Relaxed structures: Fm-3m Al(100) on Fm-3m ScB12(100)

13 cells of Al(100) on 4 of ScB12(100), with [05-1] along [011]; the film is strained by +3.2% and +3.2% in the plane and −3.0% along its normal. The learned potential PET-MAD placed the film on the substrate, for up to three pairs of terminations. DFT then relaxed up to 6 Å on each side of the interface, with the rest of the substrate held and the rest of the film rigid, and the same atoms of each slab alone.

The interface (Al78B144Sc12), relaxed in r2SCAN+rVV10:
234
Lattice="10.4628 0 0 0 10.4628 0 0 0 34.56" pbc="T T F"
B 3.696 0.286 6.696
B 8.927 0.286 6.696
B 4.945 1.535 6.693
B 10.176 1.535 6.693
B 3.696 5.518 6.696
B 8.927 5.518 6.696
B 4.945 6.767 6.693
B 10.176 6.767 6.693
B 2.063 0.079 6.953
B 7.295 0.079 6.953
B 5.152 3.167 6.955
B 10.383 3.167 6.955
B 2.063 5.311 6.953
B 7.295 5.311 6.953
B 5.152 8.398 6.955
B 10.383 8.398 6.955
Sc 2.68 2.552 7.067
Sc 7.912 2.552 7.067
Sc 2.68 7.783 7.067
Sc 7.912 7.783 7.067
B 1.001 4.228 7.791
B 6.232 4.228 7.791
B 1.001 9.46 7.791
B 6.232 9.46 7.791
B 0.927 0.909 7.901
B 6.159 0.909 7.901
B 4.325 4.305 7.907
B 9.557 4.305 7.907
B 0.927 6.141 7.901
B 6.159 6.141 7.901
B 4.325 9.537 7.907
B 9.557 9.537 7.907
B 4.422 0.813 8.181
B 9.653 0.813 8.181
B 4.422 6.045 8.181
B 9.653 6.045 8.181
B 1.755 3.478 9.144
B 6.986 3.478 9.144
B 1.755 8.709 9.144
B 6.986 8.709 9.144
B 1.762 1.708 9.197
B 6.993 1.708 9.197
B 3.523 3.47 9.199
B 8.754 3.47 9.199
B 1.762 6.94 9.197
B 6.993 6.94 9.197
B 3.523 8.702 9.199
B 8.754 8.702 9.199
B 3.551 1.68 9.352
B 8.783 1.68 9.352
B 3.551 6.912 9.352
B 8.783 6.912 9.352
B 0.877 2.649 10.45
B 6.108 2.649 10.45
B 0.877 7.881 10.45
B 6.108 7.881 10.45
B 2.554 0.813 10.489
B 7.786 0.813 10.489
B 4.418 2.675 10.489
B 9.65 2.675 10.489
B 2.581 4.354 10.451
B 7.813 4.354 10.451
Sc 0.005 5.222 10.476
Sc 5.237 5.222 10.476
B 2.554 6.044 10.489
B 7.786 6.044 10.489
B 4.418 7.907 10.489
B 9.65 7.907 10.489
B 2.581 9.586 10.451
B 7.813 9.586 10.451
Sc 0.005 10.454 10.476
Sc 5.237 10.454 10.476
B 1.73 1.73 11.72
B 3.502 1.73 11.72
B 6.961 1.73 11.72
B 8.733 1.73 11.72
B 1.73 3.502 11.72
B 3.502 3.502 11.72
B 6.961 3.502 11.72
B 8.733 3.502 11.72
B 1.73 6.961 11.72
B 3.502 6.961 11.72
B 6.961 6.961 11.72
B 8.733 6.961 11.72
B 1.73 8.733 11.72
B 3.502 8.733 11.72
B 6.961 8.733 11.72
B 8.733 8.733 11.72
B 0.834 0.885 12.902
B 4.29 0.868 12.9
B 6.064 0.875 12.889
B 0.923 4.367 12.926
B 4.399 4.357 12.878
B 9.604 4.37 12.928
B 4.375 6.103 12.891
B 6.137 6.101 12.899
B 9.64 6.114 12.859
B 0.856 9.566 12.938
B 4.288 9.561 12.94
B 6.07 9.562 12.89
B 9.558 9.62 12.891
B 9.532 0.934 12.964
B 6.199 4.319 12.987
B 0.95 6.178 13.021
Sc 7.792 2.554 14.036
Sc 2.689 7.865 13.972
Sc 7.785 7.908 14.018
B 3.33 0.023 14.138
B 5.146 1.756 14.135
B 5.202 3.431 14.142
B 7.137 5.328 14.146
B 5.222 8.628 14.127
B 6.934 10.418 14.131
B 8.604 10.453 14.131
B 1.651 0.009 14.218
B 0.027 1.824 14.191
Sc 2.634 2.6 14.169
B 0.068 3.519 14.209
B 1.875 5.172 14.165
B 3.57 5.206 14.188
B 8.829 5.385 14.213
B 5.233 6.955 14.17
B 10.312 7.028 14.171
B 10.38 8.729 14.192
B 1.099 6.347 15.187
B 6.056 0.876 15.306
B 6.296 4.289 15.29
B 4.142 9.436 15.254
B 4.314 0.744 15.402
B 9.464 0.921 15.399
B 9.636 4.345 15.446
B 6.251 6.13 15.414
B 5.911 9.601 15.407
B 9.36 9.555 15.409
B 0.812 0.972 15.503
B 4.504 4.32 15.456
B 4.493 6.036 15.507
B 0.865 4.624 15.557
B 9.868 6.046 15.611
B 0.659 9.691 15.575
B 1.997 7.298 16.297
B 7.189 3.312 16.444
B 3.263 8.519 16.407
B 1.833 1.885 16.534
B 8.449 1.877 16.468
B 3.564 3.441 16.546
B 7.19 7.153 16.492
B 8.392 8.55 16.47
B 6.78 1.634 16.618
B 1.832 3.646 16.599
B 3.577 1.642 16.666
B 3.616 6.869 16.707
B 8.89 6.917 16.74
B 6.696 8.824 16.745
B 8.873 3.552 16.753
B 1.539 8.864 16.828
Al 5.258 0.122 17.387
Al 5.327 2.835 17.749
Al 7.76 5.254 17.785
Al 7.916 10.408 17.752
Al 0.865 0.319 17.895
Al 0.159 4.374 17.921
Al 3.882 5.131 18.039
Al 5.356 7.584 17.973
Al 9.887 8.362 18.162
Al 2.501 2.656 18.408
Al 1.694 6.81 18.355
Al 9.114 2.195 18.521
Al 3.11 9.31 18.463
Al 6.066 5.617 19.919
Al 6.809 1.567 19.997
Al 10.02 6.337 19.982
Al 9.325 10.36 20.034
Al 7.67 8.022 20.073
Al 5.281 9.589 20.074
Al 4.47 3.189 20.214
Al 8.399 4.071 20.223
Al 2.07 4.792 20.154
Al 3.652 7.216 20.198
Al 2.75 0.745 20.265
Al 0.511 2.42 20.254
Al 1.183 8.794 20.275
Al 8.858 1.966 22.049
Al 7.296 10.031 22.038
Al 0.797 0.37 22.119
Al 4.864 1.147 22.054
Al 6.461 3.596 22.072
Al 0.004 4.42 22.08
Al 4.079 5.204 22.073
Al 8.022 6.04 22.064
Al 1.602 6.779 22.069
Al 5.674 7.613 22.067
Al 9.636 8.385 22.086
Al 3.255 9.209 22.103
Al 2.462 2.807 22.159
Al 2.832 0.77 23.986
Al 6.856 1.575 23.986
Al 0.418 2.379 23.986
Al 4.442 3.184 23.986
Al 8.466 3.989 23.986
Al 2.027 4.794 23.986
Al 6.052 5.599 23.986
Al 10.076 6.404 23.986
Al 3.637 7.208 23.986
Al 7.661 8.013 23.986
Al 1.223 8.818 23.986
Al 5.247 9.623 23.986
Al 9.271 10.428 23.986
Al 0.822 0.368 25.945
Al 4.847 1.172 25.945
Al 8.871 1.977 25.945
Al 2.432 2.782 25.945
Al 6.456 3.587 25.945
Al 0.018 4.392 25.945
Al 4.042 5.197 25.945
Al 8.066 6.001 25.945
Al 1.627 6.806 25.945
Al 5.651 7.611 25.945
Al 9.675 8.416 25.945
Al 3.237 9.221 25.945
Al 7.261 10.025 25.945
Al 2.834 0.769 27.924
Al 6.858 1.573 27.924
Al 0.42 2.378 27.924
Al 4.444 3.183 27.924
Al 8.468 3.988 27.924
Al 2.029 4.793 27.924
Al 6.053 5.598 27.924
Al 10.078 6.403 27.924
Al 3.639 7.207 27.924
Al 7.663 8.012 27.924
Al 1.224 8.817 27.924
Al 5.249 9.622 27.924
Al 9.273 10.427 27.924

The strained slab of Fm-3m Al(100) alone (Al78), relaxed in r2SCAN+rVV10:
78
Lattice="10.4628 0 0 0 10.4628 0 0 0 23.04" pbc="T T F"
Al 0.921 0.407 6.738
Al 4.945 1.212 6.738
Al 8.969 2.017 6.738
Al 2.53 2.822 6.738
Al 6.554 3.627 6.738
Al 0.116 4.432 6.738
Al 4.14 5.237 6.738
Al 8.164 6.041 6.738
Al 1.725 6.846 6.738
Al 5.75 7.651 6.738
Al 9.774 8.456 6.738
Al 3.335 9.261 6.738
Al 7.359 10.066 6.738
Al 9.371 0.005 8.676
Al 2.933 0.81 8.676
Al 6.957 1.615 8.676
Al 0.518 2.42 8.676
Al 4.542 3.224 8.676
Al 8.566 4.029 8.676
Al 2.128 4.834 8.676
Al 6.152 5.639 8.676
Al 10.176 6.444 8.676
Al 3.737 7.249 8.676
Al 7.762 8.053 8.676
Al 1.323 8.858 8.676
Al 5.347 9.663 8.676
Al 0.92 0.408 10.586
Al 4.944 1.213 10.586
Al 8.969 2.018 10.586
Al 2.53 2.822 10.586
Al 6.554 3.627 10.586
Al 0.116 4.432 10.586
Al 4.14 5.237 10.586
Al 8.164 6.042 10.586
Al 1.725 6.846 10.586
Al 5.749 7.651 10.586
Al 9.774 8.456 10.586
Al 3.335 9.261 10.586
Al 7.359 10.066 10.586
Al 9.371 0.006 12.503
Al 2.932 0.81 12.503
Al 6.956 1.615 12.503
Al 0.518 2.42 12.503
Al 4.542 3.225 12.503
Al 8.566 4.03 12.503
Al 2.127 4.835 12.503
Al 6.152 5.639 12.503
Al 10.176 6.444 12.503
Al 3.737 7.249 12.503
Al 7.761 8.054 12.503
Al 1.323 8.859 12.503
Al 5.347 9.664 12.503
Al 0.922 0.408 14.462
Al 4.947 1.213 14.462
Al 8.971 2.018 14.462
Al 2.532 2.823 14.462
Al 6.556 3.628 14.462
Al 0.117 4.432 14.462
Al 4.142 5.237 14.462
Al 8.166 6.042 14.462
Al 1.727 6.847 14.462
Al 5.751 7.652 14.462
Al 9.775 8.457 14.462
Al 3.337 9.261 14.462
Al 7.361 10.066 14.462
Al 9.373 0.005 16.441
Al 2.934 0.809 16.441
Al 6.958 1.614 16.441
Al 0.519 2.419 16.441
Al 4.544 3.224 16.441
Al 8.568 4.029 16.441
Al 2.129 4.833 16.441
Al 6.153 5.638 16.441
Al 10.177 6.443 16.441
Al 3.739 7.248 16.441
Al 7.763 8.053 16.441
Al 1.324 8.858 16.441
Al 5.349 9.662 16.441

The interface (Al78B144Sc12), relaxed in r2SCAN+rVV10:
234
Lattice="10.4628 0 0 0 10.4628 0 0 0 34.56" pbc="T T F"
B 1.003 0.991 6.596
B 6.235 0.991 6.596
B 4.242 4.23 6.591
B 9.473 4.23 6.591
B 1.003 6.223 6.596
B 6.235 6.223 6.596
B 4.242 9.461 6.591
B 9.473 9.461 6.591
B 4.648 0.58 6.69
B 9.88 0.58 6.69
B 0.585 4.646 6.663
B 5.816 4.646 6.663
B 4.648 5.811 6.69
B 9.88 5.811 6.69
B 0.585 9.878 6.663
B 5.816 9.878 6.663
B 1.975 1.966 7.42
B 7.207 1.966 7.42
B 3.265 3.26 7.419
B 8.497 3.26 7.419
B 1.975 7.198 7.42
B 7.207 7.198 7.42
B 3.265 8.491 7.419
B 8.497 8.491 7.419
B 1.591 3.64 7.633
B 6.822 3.64 7.633
B 1.591 8.871 7.633
B 6.822 8.871 7.633
B 3.651 1.583 7.669
B 8.882 1.583 7.669
B 3.651 6.814 7.669
B 8.882 6.814 7.669
B 2.562 0.846 8.836
B 7.793 0.846 8.836
B 0.857 2.583 8.835
B 6.089 2.583 8.835
B 4.387 2.667 8.836
B 9.618 2.667 8.836
B 2.644 4.377 8.835
B 7.875 4.377 8.835
B 2.562 6.077 8.836
B 7.793 6.077 8.836
B 0.857 7.814 8.835
B 6.089 7.814 8.835
B 4.387 7.898 8.836
B 9.618 7.898 8.836
B 2.644 9.608 8.835
B 7.875 9.608 8.835
Sc 0.003 5.222 9.067
Sc 5.234 5.222 9.067
Sc 0.003 10.453 9.067
Sc 5.234 10.453 9.067
B 1.715 1.714 10.094
B 3.49 1.743 10.091
B 6.946 1.714 10.094
B 8.721 1.743 10.091
B 1.753 3.48 10.112
B 3.518 3.518 10.093
B 6.984 3.48 10.112
B 8.75 3.518 10.093
B 1.715 6.945 10.094
B 6.946 6.945 10.094
B 3.49 6.974 10.091
B 8.721 6.974 10.091
B 1.753 8.711 10.112
B 3.518 8.75 10.093
B 6.984 8.711 10.112
B 8.75 8.75 10.093
B 0.886 0.886 11.304
B 4.345 0.886 11.304
B 6.117 0.886 11.304
B 9.577 0.886 11.304
B 0.886 4.345 11.304
B 4.345 4.345 11.304
B 6.117 4.345 11.304
B 9.577 4.345 11.304
B 0.886 6.117 11.304
B 4.345 6.117 11.304
B 6.117 6.117 11.304
B 9.577 6.117 11.304
B 0.886 9.577 11.304
B 4.345 9.577 11.304
B 6.117 9.577 11.304
B 9.577 9.577 11.304
B 3.421 0.007 12.519
B 5.221 1.81 12.521
Sc 2.607 2.613 12.533
B 10.461 3.424 12.521
B 1.808 5.234 12.518
B 8.655 5.232 12.524
B 10.453 7.039 12.522
Sc 7.855 7.854 12.538
B 5.242 8.656 12.521
B 7.036 10.46 12.523
B 8.719 0 12.595
B 10.457 1.74 12.596
Sc 7.837 2.602 12.587
B 5.234 3.494 12.605
B 3.491 5.238 12.599
B 6.969 5.223 12.607
B 5.241 6.973 12.601
Sc 2.623 7.861 12.587
B 0.002 8.723 12.599
B 1.737 10.457 12.599
B 4.305 0.923 13.719
B 6.122 0.899 13.725
B 0.923 4.312 13.71
B 9.566 4.333 13.729
B 0.893 6.13 13.722
B 9.538 6.15 13.724
B 6.155 9.541 13.723
B 4.335 9.571 13.718
B 0.865 0.872 13.911
B 9.562 0.891 13.9
B 6.124 4.327 13.928
B 4.357 4.377 13.923
B 4.336 6.147 13.904
B 6.106 6.093 13.931
B 0.888 9.572 13.915
B 9.586 9.588 13.914
B 3.443 1.789 14.924
B 6.973 1.757 14.941
B 1.801 3.448 14.896
B 1.746 6.978 14.947
B 8.675 7.012 14.928
B 3.469 8.732 14.93
B 7.01 8.664 14.931
B 8.715 3.483 14.963
B 1.664 1.683 15.199
B 8.759 1.683 15.191
B 6.926 3.537 15.235
B 3.555 3.56 15.221
B 3.528 6.943 15.196
B 6.903 6.898 15.245
B 1.692 8.783 15.209
B 8.796 8.779 15.213
Sc -0.001 5.237 15.809
Sc 5.231 10.461 15.806
Sc 5.188 5.251 16.032
Sc 10.435 0.023 16.053
B 7.507 0.814 16.248
B 0.863 2.96 16.234
B 2.923 0.943 16.33
B 6.13 2.25 16.35
B 4.354 2.286 16.288
B 9.577 2.898 16.315
B 2.247 4.301 16.324
B 8.191 4.366 16.32
B 2.302 6.084 16.287
B 8.204 6.151 16.343
B 0.919 7.534 16.322
B 9.62 7.519 16.273
B 4.322 8.221 16.31
B 6.088 8.181 16.295
B 7.527 9.537 16.311
B 2.952 9.633 16.285
Al 3.396 2.874 18.148
Al 7.396 3.511 18.145
Al 6.919 7.452 18.146
Al 2.843 6.934 18.206
Al 1.933 0.384 18.334
Al 9.938 1.974 18.35
Al 0.347 8.438 18.33
Al 8.4 10.008 18.346
Al 5.991 1.21 18.371
Al 1.144 4.37 18.364
Al 9.188 6.008 18.36
Al 4.326 9.232 18.363
Al 5.164 5.208 18.771
Al 3.904 0.828 20.196
Al 7.979 1.573 20.22
Al 1.513 2.375 20.211
Al 9.522 3.949 20.204
Al 3.041 4.819 20.243
Al 0.777 6.462 20.202
Al 4.777 7.331 20.245
Al 8.792 8.032 20.215
Al 2.32 8.851 20.223
Al 6.407 9.581 20.185
Al 10.391 10.438 20.24
Al 5.531 3.092 20.256
Al 7.275 5.593 20.261
Al 1.933 0.379 22.138
Al 5.958 1.143 22.131
Al 9.982 1.985 22.139
Al 3.536 2.803 22.141
Al 7.551 3.593 22.146
Al 1.091 4.402 22.128
Al 5.151 5.211 22.095
Al 9.211 6.011 22.139
Al 2.753 6.817 22.138
Al 6.766 7.617 22.142
Al 0.322 8.43 22.137
Al 4.349 9.267 22.133
Al 8.373 10.036 22.133
Al 3.945 0.781 24.051
Al 7.969 1.586 24.051
Al 1.531 2.391 24.051
Al 5.555 3.196 24.051
Al 9.579 4.001 24.051
Al 3.14 4.805 24.051
Al 7.164 5.61 24.051
Al 0.726 6.415 24.051
Al 4.75 7.22 24.051
Al 8.774 8.025 24.051
Al 2.335 8.829 24.051
Al 6.36 9.634 24.051
Al 10.384 10.439 24.051
Al 1.935 0.379 26.01
Al 5.959 1.184 26.01
Al 9.983 1.989 26.01
Al 3.545 2.794 26.01
Al 7.569 3.598 26.01
Al 1.13 4.403 26.01
Al 5.154 5.208 26.01
Al 9.179 6.013 26.01
Al 2.74 6.818 26.01
Al 6.764 7.623 26.01
Al 0.326 8.427 26.01
Al 4.35 9.232 26.01
Al 8.374 10.037 26.01
Al 3.947 0.78 27.989
Al 7.971 1.585 27.989
Al 1.532 2.39 27.989
Al 5.556 3.195 27.989
Al 9.581 4 27.989
Al 3.142 4.804 27.989
Al 7.166 5.609 27.989
Al 0.728 6.414 27.989
Al 4.752 7.219 27.989
Al 8.776 8.024 27.989
Al 2.337 8.829 27.989
Al 6.361 9.633 27.989
Al 10.386 10.438 27.989
